Relaxed structures: amorphous In60Sn30Zn10 oxide

A learned potential made each cell by melting and quenching, and DFT then relaxed it at 0 K.

A cell of the glass, with its volume free (In24O64Sn12Zn4), relaxed in r2SCAN+rVV10:
104
Lattice="11.1239 0 0 0 11.1239 0 0 0 11.1239" pbc="T T T"
O 9.83 9.762 0.091
O 9.558 7.076 0.187
In 2.807 4.119 0.429
O 7.924 1.689 0.523
Sn 5.888 5.194 0.535
In 11.006 5.568 0.479
O 4.55 8.843 0.477
O 0.973 7.764 0.685
O 6.688 7.056 0.75
Sn 2.597 8.96 0.923
O 10.968 2.687 1.147
O 6.846 10.461 1.091
O 2.726 2.411 1.643
In 9.006 3.367 1.645
O 7.364 4.653 1.78
O 5.469 1.834 1.95
O 1.502 5.197 1.859
O 4.519 4.589 1.962
O 2.242 10.609 1.971
In 0.936 1.143 2.053
In 6.106 8.706 2.096
In 9.788 9.465 2.154
In 7.228 0.879 2.515
O 10.093 5.123 2.453
O 3.022 7.77 2.571
In 8.256 6.338 2.697
Zn 1.184 7.085 2.714
O 8.176 8.379 2.708
O 10.238 0.256 2.752
Sn 4.083 2.85 3.115
O 8.39 2.476 3.434
In 4.064 6.13 3.388
O 6.087 6.863 3.4
O 0.035 8.486 3.352
Sn 0.803 4.278 3.585
O 5.067 9.752 3.642
Zn 3.299 10.499 3.67
O 0.866 2.28 3.813
O 2.885 4.321 4.047
O 7.764 10.94 4.145
O 3.625 1.297 4.42
O 5.536 3.18 4.532
O 0.898 6.144 4.547
In 9.498 0.921 4.645
O 8.357 5.77 4.773
O 1.651 10.603 4.763
In 7.474 3.793 4.989
O 10.463 3.984 5.067
Sn 0.44 9.08 5.19
In 6.288 10.066 5.258
O 4.284 6.713 5.38
In 6.441 6.747 5.54
In 1.745 1.407 5.565
O 9.924 10.147 5.715
Sn 10.322 5.793 5.892
O 8.257 2.161 6.077
O 10.268 7.717 6.123
O 10.886 1.343 6.247
In 4.69 2.115 6.174
In 2.511 6.284 6.244
O 1.989 8.363 6.305
O 7.281 8.546 6.328
O 5.776 0.343 6.606
O 6.464 5.007 6.614
O 2.757 2.779 6.767
In 9.958 3.079 6.994
O 0.956 5.201 7.048
Sn 9.1 9.017 7.226
O 9.298 4.998 7.424
O 2.051 0.144 7.834
In 7.286 1.292 7.784
O 5.666 2.652 7.907
In 10.958 0.367 8.109
O 3.481 5.316 8.056
O 0.006 9.437 8.149
Sn 2.219 9.252 8.152
Sn 1.954 3.91 8.312
O 8.802 10.829 8.255
O 0.329 2.752 8.439
In 5.435 4.607 8.404
O 4.22 9.093 8.408
O 8.757 2.504 8.813
O 9.172 7.748 8.778
O 1.559 7.544 8.969
Zn 8.477 4.503 9.094
O 6.495 0.448 9.605
O 6.946 5.63 9.632
Zn 2.831 6.452 9.692
O 2.887 2.836 9.784
O 6.973 9.035 9.783
In 2.362 0.84 9.903
Sn 5.15 9.868 9.957
In 10.974 8.385 10.052
O 0.246 0.714 10.166
O 1.37 4.97 10.156
O 2.145 9.837 10.245
In 10.396 2.527 10.262
Sn 7.875 7.332 10.252
O 5.67 3.542 10.507
In 8.224 10.773 10.525
O 4.257 0.438 10.708
O 9.483 4.338 10.765
O 4.129 5.698 10.776
Sn 5.825 1.687 11.09

A cell of the glass, with its volume free (In24O64Sn12Zn4), relaxed in r2SCAN+rVV10:
104
Lattice="10.9576 0 0 0 10.9576 0 0 0 10.9576" pbc="T T T"
In 3.485 2.828 0.019
O 9.963 8.698 0.016
O 1.371 7.041 0.054
O 4.152 7.514 0.071
O 6.101 5.54 0.211
O 9.919 3.304 0.339
O 10.601 0.48 0.359
O 1.624 2.126 0.534
In 8.016 4.361 0.731
O 2.966 4.828 0.719
O 9.325 6.128 0.659
O 4.464 1.209 0.786
In 8.927 10.435 0.83
In 0.397 5.196 0.901
Sn 5.672 8.779 0.875
In 6.512 1.275 1.133
In 2.37 8.543 1.258
Sn 4.445 5.9 1.549
Sn 10.85 1.998 1.645
O 4.08 9.577 1.936
O 6.922 10.103 1.874
In 9.857 7.837 1.982
O 8.661 1.542 2.122
O 5.658 7.348 2.37
Zn 4.037 0.559 2.587
O 0.351 3.807 2.575
O 8.136 4.306 2.831
O 10.919 6.289 2.768
O 3.076 6.994 2.769
O 0.94 8.811 2.798
O 9.485 9.852 2.855
O 5.209 4.679 2.977
O 6.02 1.88 3.078
O 8.113 7.563 3.126
O 0.588 1.312 3.374
O 3.275 2.202 3.49
In 6.898 5.872 3.701
Sn 7.904 2.092 3.933
In 4.348 8.5 3.867
Sn 7.801 9.447 3.906
Zn 0.228 10.453 3.901
In 9.873 4.864 3.993
In 1.365 7.147 4.09
In 1.606 3.275 4.206
Sn 4.907 3.084 4.351
O 4.235 10.582 4.362
O 7.422 0.3 4.832
O 6.127 8.88 4.901
O 9.455 2.918 4.994
O 0.813 5.235 5.024
O 6.762 3.305 5.125
Zn 2.809 0.802 5.158
O 1.671 10.232 5.252
O 3.523 4.153 5.364
O 8.418 5.72 5.354
O 5.696 6.251 5.422
O 3.055 7.686 5.489
O 8.602 8.588 5.636
O 10.083 0.01 5.743
O 1.558 2.248 6.048
In 5.576 10.789 6.021
O 4.417 1.739 6.071
O 0.405 7.903 6.068
In 3.891 5.933 6.347
In 7.064 7.435 6.445
In 10.504 1.836 6.596
In 8.07 4.111 6.667
Sn 2.062 9.06 6.755
Sn 9.949 9.348 6.841
In 0.415 5.935 7.053
O 10.153 4.34 7.335
In 3.11 2.984 7.373
O 2.286 5.055 7.533
O 3.67 9.984 7.506
O 6.031 8.86 7.625
O 8.759 2.337 7.839
O 6.31 3.745 7.827
O 6.141 0.513 8.049
O 0.581 9.837 8.092
O 7.312 6.414 8.256
O 4.548 6.375 8.363
O 2.232 7.724 8.425
O 8.814 9.349 8.451
O 0.271 1.979 8.613
O 10.421 7.168 8.555
Zn 4.315 0.326 8.926
In 4.268 8.367 8.886
In 7.105 2.124 8.989
O 3.01 1.633 9.054
Sn 7.025 9.85 9.073
Sn 10.143 3.554 9.233
Sn 5.96 5.13 9.196
O 4.109 4.034 9.34
O 8.404 4.597 9.58
In 2.629 5.669 9.578
Sn 0.606 8.422 9.671
O 0.737 4.721 9.841
In 8.696 6.947 9.771
In 1.232 0.719 9.943
O 5.141 9.891 10.086
O 7.625 0.378 10.359
O 7.216 8.377 10.547
O 1.928 9.741 10.486
O 6.636 2.927 10.842

A cell of the glass, with its volume free (In24O64Sn12Zn4), relaxed in r2SCAN+rVV10:
104
Lattice="11.1094 0 0 0 11.1094 0 0 0 11.1094" pbc="T T T"
O 1.392 8.793 0.049
O 0.302 0.985 0.1
O 6.147 8.467 0.254
In 3.669 1.75 0.352
In 10.652 7.532 0.392
O 6.606 3.498 1.104
Sn 10.53 2.415 1.175
Sn 8.34 4.828 1.234
In 2.851 7.476 1.24
O 8.948 1.035 1.271
In 1.314 10.585 1.278
O 1.103 3.673 1.447
O 4.599 6.096 1.42
In 6.829 1.432 1.479
O 3.978 9.223 1.453
O 10.407 9.698 1.471
O 7.135 10.415 1.593
O 9.638 6.255 1.741
O 2.779 0.801 2.031
O 1.092 6.859 2.135
O 3.869 3.07 2.173
Sn 5.282 4.482 2.317
Sn 5.885 8.951 2.302
O 9.536 3.65 2.499
Sn 8.868 10.289 2.505
O 0.226 1.517 2.891
In 0.082 5.101 2.859
O 7.218 5.01 3.039
Sn 2.107 2.397 3.141
O 8.05 8.577 3.313
O 1.279 9.843 3.29
O 5.277 10.526 3.408
O 6.859 1.955 3.55
O 5.688 7.469 3.659
O 3.052 8.065 3.679
Zn 7.526 6.727 3.794
In 3.286 10.297 3.811
Zn 8.168 3.279 3.884
O 1.495 3.985 4.175
O 4.579 4.886 4.196
In 0.972 7.771 4.22
O 9.022 11.015 4.334
In 0.118 0.096 4.522
O 10.648 6.226 4.534
O 2.144 0.928 4.686
Sn 4.08 6.763 4.743
In 6.286 0.449 4.963
O 4.586 1.72 5.152
Zn 5.25 3.425 5.301
O 10.787 9.086 5.276
In 8.506 8.938 5.441
O 9.103 3.583 5.471
O 2.262 6.465 5.66
O 7.914 6.723 5.724
O 6.662 9.732 5.891
O 3.856 10.251 5.941
In 1.728 4.462 6.238
In 9.573 5.498 6.192
O 10.724 0.565 6.524
Sn 3.242 1.016 6.513
In 9.123 1.902 6.642
O 4.71 7.149 6.597
O 7.188 1.286 6.769
O 5.796 4.233 6.848
O 1.986 2.53 6.944
In 5.135 9.148 7.217
In 6.583 6.124 7.309
In 10.899 9.584 7.319
O 0.093 5.06 7.369
O 9.02 8.825 7.436
O 2.113 0.036 7.863
O 3.038 4.868 7.913
O 4.547 1.698 8.01
In 2.876 6.908 8.142
O 1.277 8.276 8.069
O 8.628 5.196 8.23
In 0.708 1.568 8.427
O 9.894 2.512 8.418
Sn 4.614 3.682 8.524
O 6.373 7.778 8.546
Sn 6.524 1.08 8.681
O 5.802 10.36 8.799
O 3.752 8.743 9.004
Sn 10.366 4.398 9.144
O 5.551 5.363 9.086
In 7.815 9.064 9.122
O 0.076 10.601 9.139
Sn 1.965 9.715 9.337
O 8.168 0.1 9.398
O 6.439 2.892 9.36
Zn 7.405 4.472 9.591
O 0.889 3.28 9.655
O 3.669 3.447 10.342
O 0.165 5.852 10.299
O 3.092 6.488 10.402
O 9.326 8.748 10.441
In 5.461 6.666 10.619
In 4.793 9.966 10.639
O 2.886 11.009 10.607
In 1.981 4.689 10.68
In 9.755 10.827 10.669
O 9.406 3.677 10.956
O 7.417 5.858 10.959
O 5.501 0.837 11.089

A cell of the glass, with its volume free (In24O64Sn12Zn4), relaxed in r2SCAN+rVV10:
104
Lattice="10.9405 0 0 0 10.9405 0 0 0 10.9405" pbc="T T T"
O 5.736 3.847 0.02
O 2.046 4.784 0.044
O 7.974 9.791 0.035
O 10.44 6.463 0.072
O 4.314 6.237 0.181
O 5.295 1.259 0.323
O 2.79 9.759 0.337
In 1.031 7.894 0.383
In 8.754 7.864 0.413
In 0.34 0.263 0.582
Zn 6.279 10.405 0.568
O 7.352 6.365 0.966
Sn 3.478 0.681 1.191
In 3.736 4.427 1.226
O 8.055 1.692 1.329
In 0.299 4.762 1.327
In 4.126 8.2 1.268
In 6.308 2.83 1.896
O 4.773 10.199 1.933
O 3.559 2.492 2.048
O 0.051 2.769 2.108
O 1.881 7.68 2.203
O 9.883 8.222 2.166
O 10.242 0.162 2.385
O 1.913 0.48 2.433
Zn 6.506 5.963 2.577
O 5.222 4.56 2.734
O 2.242 4.697 2.816
O 8.025 3.759 2.86
O 4.95 7.331 2.943
O 7.116 9.267 2.871
Sn 9.266 2.083 2.988
O 10.407 5.609 2.982
In 1.815 2.671 3.303
Sn 9.055 9.681 3.289
O 5.852 1.642 3.488
Zn 5.856 10.727 3.488
Sn 0.377 7.248 3.613
In 3.719 5.761 3.977
O 7.561 6.592 4.053
In 1.197 10.599 4.119
O 8.584 0.558 4.171
In 8.842 4.979 4.443
O 10.818 9.084 4.409
Sn 6.418 8.109 4.602
O 9.786 3.117 4.699
O 2.037 6.825 4.793
O 1.097 1.586 4.997
In 5.725 2.763 5.159
O 8.265 9.074 5.188
O 5.433 9.779 5.15
O 4.359 4.301 5.39
O 10.281 6.494 5.415
O 4.829 7.02 5.434
O 2.665 10.204 5.466
O 1.356 4.236 5.829
O 7.197 4.3 5.799
In 3.297 8.338 5.967
In 8.425 0.034 6.195
O 3.995 1.71 6.249
Sn 10.884 2.791 6.348
O 6.817 1.399 6.36
In 9.043 7.771 6.639
Sn 1.025 6.056 6.676
Zn 2.328 0.655 6.824
In 5.631 5.516 6.767
O 6.984 7.354 6.793
In 5.27 0.069 6.896
In 3.128 3.541 6.976
O 1.598 7.923 7.043
O 9.467 1.554 7.145
O 9.754 4.196 7.358
O 3.342 5.694 7.369
In 7.89 3.076 7.488
O 9.612 9.697 7.595
O 1.435 2.258 7.677
O 4.47 8.977 7.694
O 5.826 3.585 7.936
O 7.013 10.059 7.941
O 10.358 7.047 8.045
In 0.461 8.962 8.415
O 1.937 10.419 8.374
Sn 6.267 8.264 8.544
O 1.196 5.127 8.559
O 4.464 0.593 8.803
O 5.39 6.329 8.782
O 3.522 3.512 9.205
In 10.028 5.35 9.184
In 8.618 10.761 9.245
O 7.362 1.737 9.269
Sn 3.076 5.812 9.381
Sn 3.495 9.717 9.364
Sn 5.321 2.351 9.479
O 7.765 7.29 9.499
O 8.101 4.461 9.589
In 1.449 2.965 9.678
O 2.393 7.731 9.686
O 10.066 1.069 10.042
Sn 6.576 5.619 10.262
O 5.228 8.97 10.278
O 10.575 3.722 10.49
O 10.799 9.339 10.457
In 8.792 2.637 10.591
O 2.016 1.336 10.823
